Relaxed structures: Pnma SrZrO3(010) on P3121 Te(10-10)

3 cells of SrZrO3(010) on 4 of Te(10-10), with [001] along [0001]; the film is strained by +2.9% and +2.2% in the plane and −1.3% along its normal. The learned potential PET-MAD placed the film on the substrate, for up to three pairs of terminations. DFT then relaxed up to 6 Å on each side of the interface, with the rest of the substrate held and the rest of the film rigid, and the same atoms of each slab alone.

The interface (90 O, 30 Sr, 72 Te and 30 Zr atoms), relaxed in r2SCAN+rVV10:
222
Lattice="0 5.9503 0 -17.8663 0 0 0 0 56" pbc="T T F"
Te -15.118 5.838 6.843
Te -10.651 5.838 6.843
Te -6.184 5.838 6.843
Te -1.718 5.838 6.843
Te -16.798 1.902 7.755
Te -12.331 1.902 7.755
Te -7.864 1.902 7.755
Te -3.398 1.902 7.755
Te -15.049 3.876 8.867
Te -10.583 3.876 8.867
Te -6.116 3.876 8.867
Te -1.65 3.876 8.867
Te -17.294 5.936 10.763
Te -12.827 5.936 10.763
Te -8.361 5.936 10.763
Te -3.894 5.936 10.763
Te -14.585 1.983 11.776
Te -10.118 1.983 11.776
Te -5.651 1.983 11.776
Te -1.185 1.983 11.776
Te -17.274 3.967 12.803
Te -12.807 3.967 12.803
Te -8.341 3.967 12.803
Te -3.874 3.967 12.803
Te -15.041 0 14.618
Te -10.574 0 14.618
Te -6.107 0 14.618
Te -1.641 0 14.618
Te -16.818 1.983 15.645
Te -12.351 1.983 15.645
Te -7.885 1.983 15.645
Te -3.418 1.983 15.645
Te -15.041 3.967 16.671
Te -10.574 3.967 16.671
Te -6.107 3.967 16.671
Te -1.641 3.967 16.671
Te -17.274 0 18.487
Te -12.807 0 18.487
Te -8.341 0 18.487
Te -3.874 0 18.487
Te -14.585 1.983 19.513
Te -10.118 1.983 19.513
Te -5.651 1.983 19.513
Te -1.185 1.983 19.513
Te -17.274 3.967 20.539
Te -12.807 3.967 20.539
Te -8.341 3.967 20.539
Te -3.874 3.967 20.539
Te -15.041 0 22.355
Te -10.574 0 22.355
Te -6.107 0 22.355
Te -1.641 0 22.355
Te -16.818 1.983 23.381
Te -12.351 1.983 23.381
Te -7.885 1.983 23.381
Te -3.418 1.983 23.381
Te -15.049 3.945 24.412
Te -10.609 3.967 24.392
Te -6.084 3.97 24.378
Te -1.608 3.983 24.401
Te -8.42 0.083 26.043
Te -3.885 0.077 26.155
Te -12.854 5.81 26.408
Te -17.071 5.797 26.589
Te -10.277 1.936 27.218
Te -5.801 1.974 27.151
Te -14.705 1.712 27.415
Te -1.12 1.761 27.434
Te -8.356 3.936 27.92
Te -4.328 4.141 28.207
Te -12.643 3.854 28.5
Te -17.63 3.617 28.99
O -0.299 2.663 30.745
O -12.259 2.621 30.795
Sr -11.724 0.238 30.933
Sr -5.876 0.236 30.892
O -15.362 0.618 30.907
O -9.253 0.578 30.883
O -3.377 0.573 30.863
O -6.319 2.616 30.878
Sr -2.918 2.942 31.031
Sr -14.793 2.964 30.99
Sr -17.794 0.267 31.072
Sr -8.848 2.949 31.056
O -4.372 4.325 32.547
O -16.335 4.357 32.506
O -10.363 4.367 32.527
O -13.325 4.816 32.478
O -7.348 4.82 32.539
O -1.428 4.758 32.489
Zr -14.985 0.115 32.782
Zr -9.025 0.103 32.803
Zr -3.134 0.08 32.781
Zr -12.027 3.11 32.795
Zr -6.082 3.09 32.804
Zr -0.111 3.137 32.902
O -10.8 1.427 33.119
O -13.776 1.828 33.12
O -1.802 1.794 33.052
O -16.776 1.439 33.177
O -4.822 1.399 33.162
O -7.822 1.824 33.185
O -11.999 3.553 34.849
Sr -6.295 0.146 34.886
Sr -12.223 0.153 34.871
Sr -0.345 0.174 34.904
Sr -15.166 3.079 34.894
Sr -9.266 3.074 34.901
Sr -3.348 3.07 34.883
O -5.987 3.565 34.876
O -0.056 3.595 34.861
O -14.941 5.618 34.865
O -9 5.607 34.877
O -2.987 5.625 34.865
O -16.723 1.43 36.56
O -10.768 1.43 36.56
O -4.812 1.43 36.56
O -13.746 1.8 36.571
O -7.791 1.8 36.571
O -1.835 1.8 36.571
Zr -15.049 0.129 36.88
Zr -9.093 0.129 36.88
Zr -3.138 0.129 36.88
Zr -12.068 3.104 36.879
Zr -6.113 3.104 36.879
Zr -0.157 3.104 36.879
O -16.349 4.407 37.186
O -10.394 4.407 37.186
O -4.438 4.407 37.186
O -13.372 4.777 37.197
O -7.417 4.777 37.197
O -1.462 4.777 37.197
Sr -17.848 0.102 38.903
Sr -11.892 0.102 38.903
Sr -5.937 0.102 38.903
O -15.183 0.592 38.903
O -9.228 0.592 38.903
O -3.272 0.592 38.903
O -12.179 2.649 38.902
O -6.224 2.649 38.902
O -0.268 2.649 38.902
Sr -14.866 3.126 38.902
Sr -8.911 3.126 38.902
Sr -2.955 3.126 38.902
O -16.348 4.406 40.618
O -10.392 4.406 40.618
O -4.437 4.406 40.618
O -13.373 4.776 40.608
O -7.417 4.776 40.608
O -1.462 4.776 40.608
Zr -15.047 0.127 40.926
Zr -9.092 0.127 40.926
Zr -3.137 0.127 40.926
Zr -12.07 3.105 40.926
Zr -6.115 3.105 40.926
Zr -0.159 3.105 40.926
O -16.722 1.431 41.244
O -10.766 1.431 41.244
O -4.811 1.431 41.244
O -13.746 1.801 41.233
O -7.79 1.801 41.233
O -1.835 1.801 41.233
Sr -12.247 0.155 42.949
Sr -6.292 0.155 42.949
Sr -0.336 0.155 42.949
Sr -15.227 3.08 42.948
Sr -9.272 3.08 42.948
Sr -3.316 3.08 42.948
O -11.956 3.559 42.949
O -6 3.559 42.949
O -0.045 3.559 42.949
O -14.913 5.615 42.95
O -8.958 5.615 42.95
O -3.002 5.615 42.95
O -16.723 1.43 44.654
O -10.768 1.43 44.654
O -4.812 1.43 44.654
O -13.746 1.8 44.664
O -7.791 1.8 44.664
O -1.835 1.8 44.664
Zr -15.102 0.114 44.947
Zr -9.147 0.114 44.947
Zr -3.192 0.114 44.947
Zr -12.124 3.122 44.95
Zr -6.169 3.122 44.95
Zr -0.213 3.122 44.95
O -16.355 4.409 45.267
O -10.4 4.409 45.267
O -4.445 4.409 45.267
O -13.379 4.769 45.283
O -7.423 4.769 45.283
O -1.468 4.769 45.283
O -15.101 0.537 46.989
O -9.145 0.537 46.989
O -3.19 0.537 46.989
O -12.092 2.691 46.99
O -6.136 2.691 46.99
O -0.181 2.691 46.99
Sr -12.041 0.096 47.149
Sr -6.085 0.096 47.149
Sr -0.13 0.096 47.149
Sr -15.022 3.143 47.141
Sr -9.067 3.143 47.141
Sr -3.111 3.143 47.141
O -16.538 4.58 48.721
O -13.561 4.595 48.717
O -10.582 4.58 48.721
O -7.605 4.595 48.717
O -4.627 4.58 48.721
O -1.65 4.595 48.717
Zr -15.047 0.191 48.911
Zr -9.091 0.191 48.911
Zr -3.136 0.191 48.911
Zr -12.066 3.042 48.91
Zr -6.11 3.042 48.91
Zr -0.155 3.042 48.91
O -16.55 1.61 49.138
O -13.57 1.616 49.12
O -10.594 1.61 49.138
O -7.614 1.616 49.12
O -4.639 1.61 49.138
O -1.659 1.616 49.12

The strained slab of Pnma SrZrO3(010) alone (90 O, 30 Sr and 30 Zr atoms), relaxed in r2SCAN+rVV10:
150
Lattice="0 5.9503 0 -17.8663 0 0 0 0 32" pbc="T T F"
O -15.248 0.596 6.858
O -9.293 0.595 6.858
O -3.339 0.595 6.858
O -12.27 2.671 6.858
O -6.314 2.672 6.858
O -0.361 2.671 6.858
Sr -17.736 0.298 7.052
Sr -11.781 0.298 7.053
Sr -5.827 0.298 7.053
Sr -14.757 2.971 7.054
Sr -8.803 2.971 7.054
Sr -2.849 2.969 7.053
O -16.276 4.367 8.535
O -10.32 4.366 8.536
O -4.365 4.365 8.537
O -13.299 4.85 8.532
O -7.344 4.85 8.532
O -1.388 4.851 8.533
Zr -14.986 0.128 8.809
Zr -9.031 0.128 8.809
Zr -3.076 0.128 8.809
Zr -12.008 3.139 8.809
Zr -6.053 3.139 8.809
Zr -0.098 3.14 8.808
O -16.764 1.412 9.137
O -10.808 1.411 9.137
O -4.853 1.411 9.137
O -13.785 1.855 9.137
O -7.83 1.855 9.137
O -1.876 1.856 9.137
Sr -12.236 0.169 10.908
Sr -6.28 0.169 10.908
Sr -0.325 0.169 10.907
Sr -15.213 3.099 10.909
Sr -9.256 3.099 10.909
Sr -3.301 3.099 10.909
O -11.95 3.581 10.873
O -5.995 3.581 10.873
O -0.039 3.581 10.873
O -14.921 5.637 10.873
O -8.964 5.637 10.873
O -3.009 5.637 10.873
O -16.713 1.447 12.568
O -10.757 1.447 12.568
O -4.802 1.447 12.568
O -13.735 1.817 12.579
O -7.78 1.817 12.579
O -1.824 1.817 12.579
Zr -15.038 0.146 12.887
Zr -9.083 0.146 12.887
Zr -3.127 0.146 12.887
Zr -12.058 3.122 12.887
Zr -6.102 3.122 12.887
Zr -0.147 3.122 12.887
O -16.339 4.424 13.194
O -10.383 4.424 13.194
O -4.428 4.424 13.194
O -13.362 4.794 13.204
O -7.406 4.794 13.204
O -1.451 4.794 13.204
Sr -17.837 0.119 14.911
Sr -11.881 0.119 14.911
Sr -5.926 0.119 14.911
O -15.172 0.609 14.91
O -9.217 0.609 14.91
O -3.262 0.609 14.91
O -12.168 2.666 14.91
O -6.213 2.666 14.91
O -0.258 2.666 14.91
Sr -14.856 3.143 14.909
Sr -8.9 3.143 14.909
Sr -2.945 3.143 14.909
O -16.337 4.423 16.625
O -10.382 4.423 16.625
O -4.426 4.423 16.625
O -13.362 4.793 16.616
O -7.407 4.793 16.616
O -1.451 4.793 16.616
Zr -15.037 0.145 16.934
Zr -9.082 0.145 16.934
Zr -3.126 0.145 16.934
Zr -12.06 3.122 16.933
Zr -6.104 3.122 16.933
Zr -0.149 3.122 16.933
O -13.735 1.818 17.241
O -7.78 1.818 17.241
O -1.824 1.818 17.241
O -16.711 1.448 17.251
O -10.756 1.448 17.251
O -4.8 1.448 17.251
Sr -12.236 0.172 18.956
Sr -6.281 0.172 18.956
Sr -0.326 0.172 18.956
Sr -15.217 3.098 18.955
Sr -9.261 3.098 18.955
Sr -3.306 3.098 18.955
O -11.945 3.576 18.956
O -5.99 3.576 18.956
O -0.035 3.576 18.956
O -14.902 5.632 18.957
O -8.947 5.632 18.957
O -2.992 5.632 18.957
O -16.713 1.447 20.661
O -10.757 1.447 20.661
O -4.802 1.447 20.661
O -13.735 1.817 20.672
O -7.78 1.817 20.672
O -1.824 1.817 20.672
Zr -15.092 0.131 20.955
Zr -9.136 0.131 20.955
Zr -3.181 0.131 20.955
Zr -12.114 3.139 20.957
Zr -6.158 3.139 20.957
Zr -0.203 3.139 20.957
O -16.345 4.427 21.275
O -10.389 4.427 21.275
O -4.434 4.427 21.275
O -13.368 4.787 21.291
O -7.413 4.787 21.291
O -1.457 4.787 21.291
O -15.09 0.554 22.997
O -9.135 0.554 22.997
O -3.179 0.554 22.997
O -12.081 2.708 22.997
O -6.126 2.708 22.997
O -0.17 2.708 22.997
Sr -15.012 3.16 23.148
Sr -9.056 3.16 23.148
Sr -3.101 3.16 23.148
Sr -12.03 0.114 23.156
Sr -6.075 0.114 23.156
Sr -0.119 0.114 23.156
O -16.527 4.598 24.728
O -13.55 4.612 24.725
O -10.572 4.598 24.728
O -7.595 4.612 24.725
O -4.617 4.598 24.728
O -1.639 4.612 24.725
Zr -15.036 0.208 24.919
Zr -9.081 0.208 24.919
Zr -3.125 0.208 24.919
Zr -12.055 3.059 24.918
Zr -6.1 3.059 24.918
Zr -0.144 3.059 24.918
O -16.539 1.627 25.146
O -13.559 1.633 25.128
O -10.584 1.627 25.146
O -7.604 1.633 25.128
O -4.628 1.627 25.146
O -1.648 1.633 25.128

The interface (90 O, 30 Sr, 72 Te and 30 Zr atoms), relaxed in r2SCAN+rVV10:
222
Lattice="0 5.9503 0 -17.8663 0 0 0 0 56" pbc="T T F"
Te -15.118 5.838 6.891
Te -10.651 5.838 6.891
Te -6.184 5.838 6.891
Te -1.718 5.838 6.891
Te -16.798 1.902 7.804
Te -12.331 1.902 7.804
Te -7.864 1.902 7.804
Te -3.398 1.902 7.804
Te -15.049 3.876 8.916
Te -10.583 3.876 8.916
Te -6.116 3.876 8.916
Te -1.65 3.876 8.916
Te -17.294 5.936 10.812
Te -12.827 5.936 10.812
Te -8.361 5.936 10.812
Te -3.894 5.936 10.812
Te -14.585 1.983 11.825
Te -10.118 1.983 11.825
Te -5.651 1.983 11.825
Te -1.185 1.983 11.825
Te -17.274 3.967 12.851
Te -12.807 3.967 12.851
Te -8.341 3.967 12.851
Te -3.874 3.967 12.851
Te -15.041 0 14.667
Te -10.574 0 14.667
Te -6.107 0 14.667
Te -1.641 0 14.667
Te -16.818 1.983 15.693
Te -12.351 1.983 15.693
Te -7.885 1.983 15.693
Te -3.418 1.983 15.693
Te -15.041 3.967 16.72
Te -10.574 3.967 16.72
Te -6.107 3.967 16.72
Te -1.641 3.967 16.72
Te -17.274 0 18.535
Te -12.807 0 18.535
Te -8.341 0 18.535
Te -3.874 0 18.535
Te -14.585 1.983 19.562
Te -10.118 1.983 19.562
Te -5.651 1.983 19.562
Te -1.185 1.983 19.562
Te -17.274 3.967 20.588
Te -12.807 3.967 20.588
Te -8.341 3.967 20.588
Te -3.874 3.967 20.588
Te -15.041 0 22.404
Te -10.574 0 22.404
Te -6.107 0 22.404
Te -1.641 0 22.404
Te -16.818 1.983 23.43
Te -12.351 1.983 23.43
Te -7.885 1.983 23.43
Te -3.418 1.983 23.43
Te -10.565 3.947 24.424
Te -6.128 3.977 24.448
Te -15.004 3.975 24.451
Te -1.65 3.981 24.45
Te -3.923 0.077 26.187
Te -17.302 5.904 26.207
Te -8.326 0.089 26.303
Te -12.585 0.034 26.49
Te -5.719 1.987 27.298
Te -1.226 1.865 27.351
Te -10.094 2.028 27.422
Te -14.176 2.03 27.572
Te -17.097 3.788 27.959
Te -3.83 3.946 28.085
Te -8.367 4.091 28.348
Te -12.809 4.443 28.837
O -12.286 5.877 30.386
O -6.325 0.015 30.636
O -3.305 0.121 30.811
O -0.3 0.101 30.799
O -15.18 0.028 30.91
Zr -13.778 1.545 30.916
Zr -1.792 1.538 30.947
O -9.279 0.143 31.011
Zr -7.651 1.502 31.008
Zr -10.575 4.543 30.973
Zr -16.73 4.61 30.965
Zr -4.767 4.624 30.95
O -12.214 2.991 31.143
O -15.192 3 31.222
O -6.233 3.034 31.203
O -0.31 3.048 31.224
O -3.269 3.086 31.223
O -9.194 3.073 31.307
Sr -16.724 1.584 32.769
Sr -10.736 1.589 32.815
Sr -4.696 1.641 32.822
Sr -13.669 4.5 32.752
Sr -7.608 4.511 32.846
Sr -1.759 4.529 32.763
O -13.499 1.126 32.852
O -7.518 1.141 32.917
O -1.793 1.176 32.894
O -16.795 4.927 32.917
O -10.988 4.943 32.862
O -4.878 4.996 32.903
O -6.108 2.948 34.641
O -0.137 2.893 34.646
O -15.028 3.172 34.568
O -9.083 3.193 34.56
O -3.127 3.211 34.592
O -12.041 2.896 34.66
Zr -13.723 1.573 34.91
Zr -7.763 1.591 34.933
Zr -1.813 1.589 34.932
Zr -16.713 4.525 34.929
Zr -10.773 4.53 34.922
Zr -4.79 4.557 34.943
O -9.36 0.218 35.142
O -15.299 0.203 35.191
O -3.412 0.236 35.231
O -12.326 5.89 35.29
O -6.383 5.902 35.297
O -0.43 5.891 35.255
Sr -16.848 1.55 36.928
Sr -10.893 1.55 36.928
Sr -4.937 1.55 36.928
O -13.577 2.028 36.929
O -7.621 2.028 36.929
O -1.666 2.028 36.929
O -16.534 4.084 36.929
O -10.579 4.084 36.929
O -4.623 4.084 36.929
Sr -13.868 4.575 36.929
Sr -7.912 4.575 36.929
Sr -1.957 4.575 36.929
O -15.367 0.269 38.644
O -9.412 0.269 38.644
O -3.456 0.269 38.644
O -12.389 5.849 38.634
O -6.433 5.849 38.634
O -0.478 5.849 38.634
Zr -13.689 1.573 38.953
Zr -7.734 1.573 38.953
Zr -1.778 1.573 38.953
Zr -16.67 4.548 38.953
Zr -10.714 4.548 38.953
Zr -4.759 4.548 38.953
O -12.015 2.876 39.259
O -6.059 2.876 39.259
O -0.104 2.876 39.259
O -14.993 3.246 39.27
O -9.038 3.246 39.27
O -3.083 3.246 39.27
O -13.8 1.118 40.975
O -7.845 1.118 40.975
O -1.889 1.118 40.975
Sr -16.487 1.595 40.975
Sr -10.532 1.595 40.975
Sr -4.576 1.595 40.975
Sr -13.513 4.521 40.976
Sr -7.558 4.521 40.976
Sr -1.602 4.521 40.976
O -16.804 5.011 40.976
O -10.849 5.011 40.976
O -4.893 5.011 40.976
O -12.013 2.875 42.691
O -6.058 2.875 42.691
O -0.102 2.875 42.691
O -14.994 3.245 42.681
O -9.038 3.245 42.681
O -3.083 3.245 42.681
Zr -13.691 1.574 42.999
Zr -7.736 1.574 42.999
Zr -1.78 1.574 42.999
Zr -16.668 4.547 42.999
Zr -10.713 4.547 42.999
Zr -4.758 4.547 42.999
O -15.367 0.27 43.306
O -9.411 0.27 43.306
O -3.456 0.27 43.306
O -12.387 5.85 43.317
O -6.432 5.85 43.317
O -0.476 5.85 43.317
Sr -16.85 1.554 44.98
Sr -10.895 1.554 44.98
Sr -4.939 1.554 44.98
O -13.57 2.036 45.007
O -7.615 2.036 45.007
O -1.659 2.036 45.007
O -16.542 4.086 45.007
O -10.586 4.086 45.007
O -4.631 4.086 45.007
Sr -13.872 4.569 44.984
Sr -7.916 4.569 44.984
Sr -1.961 4.569 44.984
O -15.422 0.308 46.747
O -9.467 0.308 46.747
O -3.511 0.308 46.747
O -12.446 5.812 46.748
O -6.491 5.812 46.748
O -0.535 5.812 46.748
Zr -13.646 1.593 47.079
Zr -7.69 1.593 47.079
Zr -1.735 1.593 47.079
Zr -16.625 4.53 47.08
Zr -10.67 4.53 47.08
Zr -4.714 4.53 47.08
O -11.961 2.821 47.352
O -6.006 2.821 47.352
O -0.05 2.821 47.352
O -14.94 3.298 47.358
O -8.985 3.298 47.358
O -3.029 3.298 47.358
Sr -16.393 1.422 48.838
Sr -10.438 1.422 48.838
Sr -4.482 1.422 48.838
Sr -13.416 4.703 48.844
Sr -7.461 4.703 48.844
Sr -1.506 4.703 48.844
O -13.906 1.125 49.03
O -7.95 1.125 49.03
O -1.995 1.125 49.03
O -16.886 4.998 49.031
O -10.931 4.998 49.031
O -4.976 4.998 49.031

The strained slab of Pnma SrZrO3(010) alone (90 O, 30 Sr and 30 Zr atoms), relaxed in r2SCAN+rVV10:
150
Lattice="0 5.9503 0 -17.8663 0 0 0 0 32" pbc="T T F"
O -12.156 0.126 6.847
O -6.2 0.126 6.845
O -0.245 0.126 6.846
O -15.132 0.128 6.871
O -9.176 0.128 6.869
O -3.221 0.128 6.871
Zr -13.634 1.554 7.09
Zr -7.678 1.554 7.09
Zr -1.723 1.554 7.09
Zr -16.616 4.659 7.089
Zr -10.66 4.659 7.089
Zr -4.706 4.659 7.089
O -15.128 3.107 7.291
O -12.15 3.098 7.289
O -9.172 3.108 7.292
O -6.195 3.099 7.289
O -3.217 3.107 7.291
O -0.24 3.098 7.288
Sr -16.601 1.669 8.863
Sr -10.646 1.669 8.863
Sr -4.69 1.669 8.863
Sr -13.622 4.547 8.854
Sr -7.665 4.546 8.857
Sr -1.711 4.547 8.854
O -13.645 1.193 9.009
O -7.689 1.193 9.009
O -1.734 1.194 9.009
O -16.654 5.015 9.009
O -10.698 5.015 9.009
O -4.744 5.015 9.009
O -12.001 2.961 10.726
O -6.046 2.961 10.726
O -0.09 2.961 10.726
O -14.981 3.247 10.709
O -9.025 3.247 10.708
O -3.07 3.247 10.708
Zr -13.687 1.633 11.051
Zr -7.732 1.632 11.051
Zr -1.776 1.633 11.051
Zr -16.665 4.584 11.054
Zr -10.71 4.584 11.054
Zr -4.754 4.584 11.054
O -15.266 0.27 11.358
O -9.311 0.27 11.359
O -3.355 0.27 11.358
O -12.287 5.941 11.371
O -6.332 5.941 11.371
O -0.377 5.941 11.371
Sr -16.801 1.597 13.046
Sr -10.846 1.597 13.046
Sr -4.891 1.597 13.046
O -13.53 2.076 13.047
O -7.575 2.076 13.047
O -1.619 2.076 13.047
O -16.487 4.132 13.048
O -10.532 4.132 13.048
O -4.576 4.132 13.048
Sr -13.821 4.623 13.047
Sr -7.866 4.623 13.047
Sr -1.91 4.623 13.047
O -15.32 0.317 14.762
O -9.365 0.317 14.762
O -3.409 0.317 14.762
O -12.342 5.897 14.752
O -6.387 5.897 14.752
O -0.431 5.897 14.752
Zr -13.642 1.621 15.071
Zr -7.687 1.621 15.071
Zr -1.732 1.621 15.071
Zr -16.623 4.596 15.071
Zr -10.667 4.596 15.071
Zr -4.712 4.596 15.071
O -11.968 2.924 15.378
O -6.012 2.924 15.378
O -0.057 2.924 15.378
O -14.947 3.294 15.389
O -8.991 3.294 15.389
O -3.036 3.294 15.389
O -13.753 1.166 17.094
O -7.798 1.166 17.094
O -1.843 1.166 17.094
Sr -16.44 1.643 17.093
Sr -10.485 1.643 17.093
Sr -4.529 1.643 17.093
Sr -13.466 4.569 17.095
Sr -7.511 4.569 17.095
Sr -1.556 4.569 17.095
O -16.757 5.059 17.094
O -10.802 5.059 17.094
O -4.846 5.059 17.094
O -11.966 2.923 18.809
O -6.011 2.923 18.809
O -0.055 2.923 18.809
O -14.947 3.293 18.8
O -8.991 3.293 18.8
O -3.036 3.293 18.8
Zr -13.644 1.622 19.117
Zr -7.689 1.622 19.117
Zr -1.734 1.622 19.117
Zr -16.622 4.595 19.118
Zr -10.666 4.595 19.118
Zr -4.711 4.595 19.118
O -15.32 0.318 19.425
O -9.365 0.318 19.425
O -3.409 0.318 19.425
O -12.341 5.898 19.435
O -6.385 5.898 19.435
O -0.43 5.898 19.435
Sr -16.803 1.602 21.098
Sr -10.848 1.602 21.098
Sr -4.892 1.602 21.098
O -13.523 2.084 21.125
O -7.568 2.084 21.125
O -1.612 2.084 21.125
O -16.495 4.134 21.125
O -10.539 4.134 21.125
O -4.584 4.134 21.125
Sr -13.825 4.617 21.103
Sr -7.869 4.617 21.103
Sr -1.914 4.617 21.103
O -15.376 0.356 22.866
O -9.42 0.356 22.866
O -3.465 0.356 22.866
O -12.399 5.86 22.866
O -6.444 5.86 22.866
O -0.488 5.86 22.866
Zr -13.599 1.641 23.197
Zr -7.644 1.641 23.197
Zr -1.688 1.641 23.197
Zr -16.578 4.578 23.198
Zr -10.623 4.578 23.198
Zr -4.668 4.578 23.198
O -11.914 2.869 23.471
O -5.959 2.869 23.471
O -0.004 2.869 23.471
O -14.893 3.346 23.477
O -8.938 3.346 23.477
O -2.982 3.346 23.477
Sr -16.346 1.47 24.957
Sr -10.391 1.47 24.957
Sr -4.435 1.47 24.957
Sr -13.37 4.75 24.963
Sr -7.414 4.75 24.963
Sr -1.459 4.75 24.963
O -13.859 1.173 25.149
O -7.903 1.173 25.149
O -1.948 1.173 25.149
O -16.84 5.046 25.149
O -10.884 5.046 25.149
O -4.929 5.046 25.149
